Relaxed structures: amorphous Ge32Sb15Se28Te25

A learned potential made each cell by melting and quenching, and DFT then relaxed it at 0 K.

A cell of the glass, with its volume free (Ge31Sb14Se27Te24), relaxed in r2SCAN+rVV10:
96
Lattice="14.2229 0 0 0 14.2229 0 0 0 14.2229" pbc="T T T"
Ge 10.588 7.543 0.068
Ge 12.624 1.007 0.365
Sb 0.596 11.112 0.435
Ge 7.821 4.293 0.575
Ge 4.209 5.679 0.567
Se 8.507 11.723 0.734
Ge 5.237 1.364 0.944
Se 1.547 13.489 1.024
Se 12.518 6.094 1.128
Se 12.024 13.261 1.495
Te 8.255 6.921 1.608
Se 11.674 9.861 1.561
Ge 2.195 3.061 1.711
Ge 5.579 11.29 1.683
Se 13.864 2.298 2.117
Sb 8.91 13.896 2.138
Te 5.633 3.827 2.234
Se 2.013 7.283 2.199
Ge 12.275 4.079 2.556
Ge 9.824 3.554 2.663
Ge 9.545 9.959 2.785
Ge 0.476 9.1 3.007
Te 3.129 11.122 3.007
Te 6.092 13.98 3.045
Ge 1.649 5.121 3.23
Ge 12.911 7.326 3.242
Ge 9.394 5.819 3.8
Te 6.673 9.58 3.876
Se 13.611 5.167 4.384
Se 9.804 1.994 4.494
Sb 3.97 8.873 4.51
Te 9.877 12.22 4.499
Ge 7.301 2.289 4.567
Te 10.795 7.946 4.669
Se 3.146 5.415 5.066
Se 13.839 13.02 5.087
Te 2.579 1.321 5.157
Sb 7.129 12.145 5.318
Se 0.903 9.108 5.476
Te 7.487 5.159 5.624
Sb 3.71 12.454 6.036
Ge 1.128 11.425 6.058
Ge 2.748 3.571 6.532
Ge 0.544 0.445 6.598
Te 6.952 0.807 6.847
Se 13.294 2.299 6.799
Te 8.95 8.995 7.292
Te 4.322 9.861 7.283
Ge 9.051 4.155 7.539
Ge 6.924 10.588 7.509
Se 10.936 5.616 7.653
Te 10.714 13.948 7.695
Ge 0.674 3.741 7.866
Te 4.81 3.777 8.048
Ge 9.047 1.655 8.139
Se 2.393 7.101 8.32
Se 0.424 11.206 8.298
Sb 14.127 6.33 8.354
Se 3.661 13.466 8.465
Ge 1.291 13.398 8.793
Ge 9.977 7.337 9.129
Se 7.728 4.534 9.528
Se 7.059 11.98 9.483
Se 11.89 8.656 9.758
Se 1.422 2.631 9.875
Te 5.59 7.882 9.924
Sb 9.568 11.31 9.961
Sb 12.223 0.166 10.083
Te 11.714 2.942 10.098
Ge 3.388 3.992 10.247
Te 5.968 1.048 10.649
Sb 8.701 2.287 10.769
Sb 2.983 6.678 10.8
Te 2.979 10.502 10.845
Se 0.015 5.89 10.896
Ge 8.339 6.745 10.982
Ge 1.493 12.707 11.265
Sb 5.94 10.088 11.726
Te 9.959 13.67 11.691
Ge 12.569 7.564 11.868
Te 8.879 9.45 12.127
Te 13.567 11.471 12.123
Te 10.525 5.615 12.253
Sb 4.496 2.804 12.4
Se 13.943 1.125 12.644
Ge 12.692 3.528 12.566
Ge 6.906 13.576 12.606
Te 6.02 5.189 12.708
Sb 2.637 0.14 13.103
Sb 2.328 9.151 13.226
Se 4.734 12.786 13.62
Se 2.222 4.365 13.865
Se 10.851 2.387 13.951
Ge 10.908 11.598 14.048
Se 7.5 1.272 14.145
Te 5.003 8.806 14.201

A cell of the glass, with its volume free (Ge32Sb16Se28Te25), relaxed in r2SCAN+rVV10:
101
Lattice="14.4695 0 0 0 14.4695 0 0 0 14.4695" pbc="T T T"
Ge 12.421 10.933 0.219
Se 9.81 1.677 0.345
Ge 10.123 11.901 0.486
Se 6.259 0.804 0.577
Sb 8.079 10.21 0.599
Sb 1.597 5.226 0.743
Te 14.465 1.972 0.757
Te 11.839 4.921 0.773
Se 14.151 12.461 0.907
Ge 2.382 8.514 1.016
Sb 12.077 0.523 1.51
Se 3.655 6.578 1.66
Se 3.079 13.662 1.654
Ge 7.966 1.929 1.797
Te 7.32 4.554 1.833
Ge 9.705 8.413 1.833
Se 3.602 3.047 2.083
Te 12.297 9.046 2.108
Ge 4.634 0.859 2.346
Sb 9.901 5.748 2.571
Se 10.435 12.659 2.745
Sb 14.452 5.603 3.148
Sb 6.321 8.607 3.07
Ge 14.094 2.921 3.189
Se 5.012 10.861 3.197
Ge 0.018 11.779 3.214
Te 1.337 9.406 3.254
Ge 1.699 13.69 3.654
Te 11.628 2.45 3.81
Se 8.183 1.135 3.973
Ge 12.062 11.155 4.042
Te 8.818 9.162 4.298
Ge 2.932 3.071 4.411
Ge 5.842 0.692 4.636
Ge 0.955 1.458 4.722
Te 2.231 5.595 4.891
Te 5.748 6.783 5.181
Se 5.203 3.072 5.295
Ge 8.618 6.278 5.506
Ge 12.042 8.516 5.475
Ge 4.46 11.308 5.47
Se 3.185 13.343 5.536
Te 12.429 13.811 5.695
Te 11.824 5.93 5.966
Se 14.305 9.018 6.245
Se 6.567 11.653 6.501
Ge 0.477 4.277 6.793
Te 3.187 9.454 6.781
Ge 6.822 14.091 6.822
Ge 14.426 0.663 7.032
Te 8.172 3.79 7.238
Se 9.901 11.287 7.446
Ge 10.631 8.958 7.494
Sb 5.69 8.386 7.6
Ge 12.296 12.036 7.642
Se 8.71 7.486 7.711
Te 12.534 2.714 7.971
Se 2.281 2.878 7.996
Sb 5.36 3.516 8.102
Se 1.118 12.324 8.218
Se 4.884 0.143 8.323
Ge 14 10.245 8.351
Te 4.374 6.173 8.735
Ge 12.174 5.735 8.795
Te 0.562 6.149 8.799
Ge 9.502 5.324 9.044
Te 8.855 14.304 9.094
Ge 8.176 11.693 9.463
Te 11.744 8.301 9.702
Te 12.27 13.493 9.839
Sb 3.728 11.231 9.892
Ge 1.285 3.894 9.96
Ge 6.454 0.347 10.085
Sb 13.963 1.905 10.209
Ge 0.355 12.966 10.386
Se 1.911 9.487 10.647
Se 5.681 9.51 10.649
Se 7.908 6.057 10.697
Se 6.229 2.602 10.918
Te 9.879 2.707 10.901
Te 2.195 0.464 11.441
Te 10.074 11.266 11.39
Se 12.662 5.441 11.566
Se 2.827 4.509 11.747
Te 6.37 13.1 11.966
Sb 4.289 7.902 12.211
Ge 1.064 11.226 12.165
Sb 12.305 2.781 12.401
Ge 8.716 4.567 12.394
Sb 8.4 9.067 12.424
Te 13.316 9.907 12.486
Sb 4.152 2.497 12.616
Sb 3.48 12.595 12.58
Ge 10.787 5.804 13.013
Sb 9.635 13.766 13.007
Se 12.186 14.341 13.128
Se 10.633 8.101 13.459
Ge 6.486 4.564 13.668
Se 6.436 7.013 13.669
Se 0.846 7.455 13.986
Te 4.191 9.922 14.218

A cell of the glass, with its volume free (Ge32Sb14Se28Te25), relaxed in r2SCAN+rVV10:
99
Lattice="14.293 0 0 0 14.293 0 0 0 14.293" pbc="T T T"
Ge 13.938 5.336 0.296
Ge 7.683 7.891 0.344
Ge 9.117 2.656 0.527
Se 10.806 4.352 0.559
Sb 0.761 9.273 0.641
Se 10.609 0.64 0.723
Se 6.535 5.702 1.109
Te 3.552 10.364 1.14
Ge 9.101 13.177 1.682
Te 9.805 7.802 2.219
Ge 7.272 2.782 2.287
Te 6.772 10.693 2.272
Ge 13.563 12.58 2.33
Te 1.766 3.222 2.494
Ge 5.235 13.84 2.508
Se 1.692 13.39 2.562
Ge 11.343 4.061 2.853
Se 7.617 0.36 3.029
Te 13.024 6.1 3.213
Se 10.5 11.872 3.22
Sb 4.561 7.843 3.268
Se 13.664 10.29 3.348
Ge 8.987 10.032 3.445
Sb 12.64 1.756 3.508
Ge 7.849 6.459 3.688
Se 1.92 7.674 3.671
Sb 3.508 11.568 3.933
Te 8.946 3.991 4.125
Se 4.658 1.175 4.242
Ge 0.647 4.629 4.433
Ge 1.458 9.899 4.422
Sb 2.078 1.272 4.623
Te 4.834 5.388 4.717
Se 10.564 0.934 4.866
Se 5.01 9.49 5.19
Se 13.555 2.993 5.606
Te 13.141 12.848 5.829
Ge 9.095 9.302 5.873
Se 7.884 12.832 6.032
Ge 2.38 5.683 6.084
Se 8.596 6.975 6.065
Se 2.945 13.089 6.326
Te 11.609 9.468 6.376
Ge 5.439 2.865 6.532
Se 1.143 9.67 6.794
Ge 11.666 6.763 6.874
Te 2.755 3.014 6.997
Ge 5.876 6.908 7.116
Ge 0.994 12.038 7.112
Sb 11.726 0.589 7.16
Ge 7.724 10.832 7.377
Ge 9.253 13.851 7.746
Te 14.286 5.94 8.019
Sb 5.794 0.627 8.193
Se 6.241 4.609 8.303
Te 5.2 10.828 8.34
Se 8.222 1.575 8.463
Se 3.584 7.111 8.751
Sb 12.811 3.708 9.011
Te 10.196 4.719 9.316
Se 7.41 8.001 9.318
Se 0.598 0.737 9.448
Ge 11.678 7.011 9.413
Ge 0.925 12.622 9.512
Te 8.986 11.872 9.555
Ge 4.413 5.145 9.838
Se 11 9.29 10.112
Ge 5.21 8.753 10.168
Se 12.94 12.328 10.326
Sb 2.85 2.955 10.375
Te 0.452 9.115 10.41
Sb 6.279 12.498 10.539
Se 4.911 1.357 10.552
Ge 7.784 5.888 10.704
Te 10.975 1.221 11.031
Te 2.861 12.015 11.148
Ge 1.226 5.425 11.223
Ge 13.491 6.87 11.193
Ge 13.388 0.284 11.284
Ge 8.937 9.378 11.687
Te 13.377 3.824 11.907
Se 5.468 6.212 11.857
Ge 12.657 10.182 11.861
Te 8.127 3.019 12.397
Sb 2.396 8.966 12.501
Te 5.993 10.414 12.561
Te 9.304 6.898 12.69
Ge 10.461 13.45 12.772
Se 7.993 13.687 12.772
Sb 2.729 2.604 13.466
Sb 5.754 4.132 13.484
Te 0.307 0.909 13.638
Te 2.181 6.175 13.727
Te 12.71 7.6 13.704
Se 9.933 10.393 13.84
Te 4.573 0.527 14.129
Ge 7.932 11.646 14.211
Se 13.952 11.589 14.238
Sb 2.212 12.867 14.203

A cell of the glass, with its volume free (Ge32Sb16Se28Te25), relaxed in r2SCAN+rVV10:
101
Lattice="14.4122 0 0 0 14.4122 0 0 0 14.4122" pbc="T T T"
Se 8.904 4.281 0.005
Ge 7.426 10.975 0.334
Se 10.831 1.358 0.409
Ge 4.158 7.114 0.384
Ge 11.792 9.044 0.378
Se 3.268 9.355 0.439
Se 5.584 12.763 0.423
Sb 2.826 13.287 0.429
Se 14.172 8.949 0.679
Se 14.329 14.154 0.677
Ge 6.577 7.319 1.066
Se 10.577 7.181 1.382
Ge 12.203 4.957 1.452
Te 10.612 11.105 1.501
Sb 5.191 3.806 1.817
Te 2.536 6.107 2.133
Se 3.541 0.707 2.174
Se 6.894 9.348 2.248
Te 0.223 3.036 2.428
Se 1.985 11.827 2.422
Ge 4.281 10.268 2.612
Ge 11.445 1.089 2.801
Se 6.783 5.648 2.835
Ge 5.617 13.811 2.811
Te 7.066 1.879 2.878
Ge 13.936 0.465 3.006
Se 13.303 6.33 3.303
Sb 12.921 11.88 3.429
Te 9.458 13.975 3.675
Te 2.888 8.208 3.974
Ge 14.216 9.51 4.028
Ge 2.011 13.796 4.076
Te 10.882 3.267 4.187
Ge 13.346 4.187 4.362
Se 9.791 9.164 4.566
Te 3.459 2.733 4.857
Sb 4.932 6.096 5.235
Ge 11.046 12.513 5.197
Ge 8.631 7.112 5.425
Te 0.613 11.648 5.497
Ge 6.05 2.078 5.57
Se 6.392 8.198 5.632
Sb 12.571 8.193 5.82
Te 4.193 13.353 5.849
Se 7.473 12.166 5.935
Se 6.943 4.395 6.073
Ge 9.49 10.894 6.165
Sb 3.731 10.651 6.664
Te 0.559 6.899 6.87
Sb 14.08 4.281 6.971
Se 11.873 13.845 7.03
Se 9.079 1.763 7.233
Sb 2.426 3.192 7.419
Sb 11.111 5.776 7.598
Sb 6.421 10.531 7.746
Ge 13.738 12.407 7.84
Se 9.032 7.319 7.918
Te 0.968 0.402 7.976
Te 3.697 5.745 8.03
Te 12.55 9.821 8.172
Ge 6.24 4.667 8.507
Ge 9.879 10.085 8.497
Ge 10.225 3.367 8.576
Te 5.406 1.966 8.74
Ge 3.37 13.537 8.684
Se 2.411 11.183 8.821
Sb 8.099 0.348 9.178
Sb 10.321 12.781 9.375
Te 5.557 8.101 9.501
Se 12.194 6.316 9.881
Te 11.906 2.214 10.21
Te 5.911 12.046 10.209
Se 8.71 3.985 10.407
Ge 0.467 0.892 10.625
Te 12.89 12.708 10.565
Te 0.74 3.763 10.727
Te 0.984 7.936 10.824
Ge 7.528 9.862 10.841
Ge 4.491 2.192 11.216
Ge 3.55 8.404 11.18
Ge 9.166 1.634 11.436
Te 2.979 0.099 11.543
Sb 10.86 4.992 11.735
Ge 3.002 4.085 12.017
Se 6.254 5.581 12.093
Se 9.428 7.324 12.102
Te 8.937 12.471 12.078
Te 11.863 9.803 12.199
Ge 4.003 6.327 12.457
Sb 4.056 10.725 12.5
Se 1.27 11.552 12.508
Ge 0.103 9.546 12.733
Te 6.483 1.536 12.838
Se 6.446 9.382 13.062
Sb 12.959 1.15 13.372
Ge 14.386 3.528 13.379
Sb 11.421 12.408 13.424
Se 13.54 5.694 13.781
Ge 6.585 3.954 13.859
Se 2.278 3.289 14.158
Ge 8.721 6.678 14.257

A cell of the glass, with its volume free (Ge32Sb14Se28Te25), relaxed in r2SCAN+rVV10:
99
Lattice="14.4014 0 0 0 14.4014 0 0 0 14.4014" pbc="T T T"
Ge 6.503 8.622 0.012
Se 7.269 6.293 0.238
Se 6.644 2.536 0.34
Sb 6.505 12.419 0.32
Te 0.816 7.909 0.402
Sb 12.123 1.819 0.553
Se 8.941 11.486 0.598
Se 2.4 11.81 0.815
Se 14.238 0.321 0.872
Te 3.187 4.409 1.439
Te 4.083 0.367 2.048
Te 9.507 3.963 2.049
Ge 5.097 2.83 2.104
Ge 3.597 10.331 2.317
Ge 1.679 2.316 2.408
Te 13.699 3.923 2.373
Sb 6.322 9.857 2.41
Se 11.728 12.601 2.557
Te 8.498 0.226 2.734
Ge 11.104 0.541 2.664
Sb 11.283 6.171 2.682
Ge 1.673 8.778 2.748
Se 9.364 7.972 2.757
Te 5.463 7.279 3.39
Se 0.052 10.214 3.682
Sb 9.475 12.173 3.766
Se 2.028 6.824 4.094
Ge 8.162 4.285 4.234
Se 5.993 3.259 4.309
Ge 7.88 6.877 4.298
Ge 12.927 8.384 4.307
Se 3.368 11.563 4.495
Ge 3.844 13.963 4.518
Te 14.251 13.962 4.584
Se 2.196 2.899 4.797
Ge 12.05 1.198 4.928
Sb 13.618 3.701 5.165
Ge 5.64 10.165 5.434
Te 11.333 5.57 5.461
Ge 1.88 0.731 5.781
Ge 6.027 14.2 5.811
Sb 0.233 6.935 5.947
Ge 4.433 6.108 6.103
Te 8.334 8.698 6.14
Te 10.474 13.555 6.135
Te 9.471 3.034 6.158
Te 11.803 9.863 6.321
Ge 8.324 0.684 6.585
Se 6.584 12.065 6.78
Sb 14.294 11.244 6.868
Te 6.811 5.355 7.429
Te 4.298 8.633 7.351
Te 4.839 1.485 7.594
Se 0.858 8.906 7.778
Te 2.759 4.932 7.886
Ge 12.871 7.973 8.153
Ge 2.068 0.86 8.312
Te 2.691 12.567 8.385
Te 13.3 0.358 8.454
Sb 6.817 7.987 8.494
Te 8.408 0.39 9.218
Se 14.273 3.652 9.256
Sb 5.692 13.662 9.328
Sb 12.948 12.059 9.431
Sb 4.96 4.352 9.532
Te 9.958 6.717 9.456
Se 9.495 10.834 9.608
Se 12.964 9.157 10.335
Se 10.816 3.158 10.384
Te 5.672 10.588 10.423
Ge 1.068 12.153 10.398
Ge 10.594 8.992 10.608
Se 5.141 6.61 10.842
Sb 13.136 1.844 10.861
Se 1.292 6.806 10.916
Ge 11.793 5.409 10.97
Ge 1.084 4.47 11.116
Ge 7.911 11.417 11.386
Se 3.133 3.392 11.617
Se 7.566 4.055 11.592
Se 1.987 10.201 11.555
Se 5.149 0.125 11.767
Te 1.374 14.174 12
Ge 8.373 6.466 12.214
Ge 13.644 6.73 12.29
Sb 7.568 13.911 12.511
Ge 9.57 2.887 12.64
Te 11.262 14.234 12.702
Ge 3.727 5.633 12.761
Ge 4.494 11.184 12.838
Se 14.095 4.303 13.048
Se 10.408 8.819 12.967
Ge 8.31 9.939 13.305
Ge 13.652 13.461 13.342
Te 10.608 5.333 13.4
Ge 5.971 4.494 13.454
Se 4.303 8.769 13.623
Se 13.288 11.144 13.669
Ge 1.088 10.309 13.817

A cell of the glass, with its volume free (Ge32Sb16Se28Te25), relaxed in r2SCAN+rVV10:
101
Lattice="14.5064 0 0 0 14.5064 0 0 0 14.5064" pbc="T T T"
Ge 6.866 8.804 0.015
Se 4.009 12.496 0.223
Se 1.206 8.742 0.496
Ge 1.921 13.578 0.681
Ge 3.254 4.183 0.939
Sb 10.097 8.294 0.873
Te 0.654 4.893 1.637
Se 4.151 6.455 1.808
Se 8.041 6.4 1.972
Te 12.915 0.936 2.124
Se 5.857 9.78 2.093
Te 12.22 7.063 2.304
Ge 8.407 10.939 2.294
Se 11.113 11.975 2.602
Sb 12.128 3.686 2.7
Se 7.476 13.228 2.719
Sb 10.177 14.391 2.933
Se 1.818 13.631 3.041
Ge 4.457 13.81 3.019
Te 4.566 2.066 3.311
Se 9.62 3.085 3.257
Sb 0 10.296 3.315
Ge 2.035 6.797 3.402
Sb 2.829 10.834 3.841
Ge 8.804 5.228 3.861
Sb 6.322 7.885 3.89
Sb 1.805 2.486 4.041
Se 3.743 8.465 4.907
Se 10.331 6.596 5.113
Te 13.968 8.255 5.191
Ge 11.216 11.573 5.191
Te 13.955 12.357 5.241
Ge 7.337 13.087 5.245
Se 6.973 4.781 5.271
Te 2.716 4.866 5.271
Se 7.534 1.113 5.35
Te 7.915 9.704 5.415
Te 12.832 3.373 5.498
Se 4.759 13.435 5.513
Te 10.925 14.251 5.69
Ge 5.107 1.454 6.023
Te 1.77 1.106 6.518
Sb 2.025 11.62 6.483
Ge 10.842 4.783 6.62
Ge 0.364 5.366 6.799
Ge 0.88 9.29 7.142
Ge 8.377 4.026 7.178
Ge 4.494 7.674 7.211
Sb 8.67 1.114 7.844
Sb 9.096 8.324 7.8
Se 4.833 10.069 7.829
Ge 13.282 14.145 7.807
Ge 0.9 3.106 8.083
Te 12.163 6.262 8.326
Se 11.735 10.525 8.259
Te 2.017 7.311 8.395
Te 8.773 12.699 8.487
Te 7.721 6.064 8.721
Ge 14.011 10.32 8.936
Te 13.159 2.045 9.015
Se 6.34 0.785 9.15
Ge 11.427 12.796 9.07
Te 4.553 4.292 9.371
Te 0.433 12.754 9.535
Ge 5.824 9.8 9.946
Sb 2.569 2.42 10.084
Se 8.166 9.489 10.097
Se 9.972 1.048 10.5
Ge 6.347 2.739 10.539
Ge 12.115 4.73 10.632
Sb 8.902 3.463 10.953
Te 5.278 12.19 11.012
Se 4.631 8.078 11.081
Ge 8.806 13.485 11.113
Se 14.375 5.636 11.158
Te 14.223 9.183 11.201
Se 10.857 6.842 11.409
Ge 11.554 9.419 11.544
Te 11.18 12.384 11.727
Ge 1.132 3.803 11.948
Ge 0.694 14.12 12.114
Se 13.036 0.907 12.415
Te 7.371 5.753 12.645
Sb 3.141 11.189 12.632
Se 5.476 2.113 12.717
Te 3.21 5.272 12.889
Ge 7.021 13.309 12.999
Ge 4.717 9.102 13.256
Ge 9.016 2.637 13.542
Ge 9.86 6.318 13.498
Te 8.316 11.052 13.886
Se 12.147 9.447 14.018
Se 0.204 12.457 14.012
Sb 14.378 2.579 14.093
Te 11.135 4.098 14.142
Se 9.533 0.423 14.212
Se 2.168 1.268 14.204
Ge 12.009 14.02 14.24
Sb 13.709 7.128 14.388
Ge 3.144 7.509 14.365
Sb 6.682 3.697 14.463
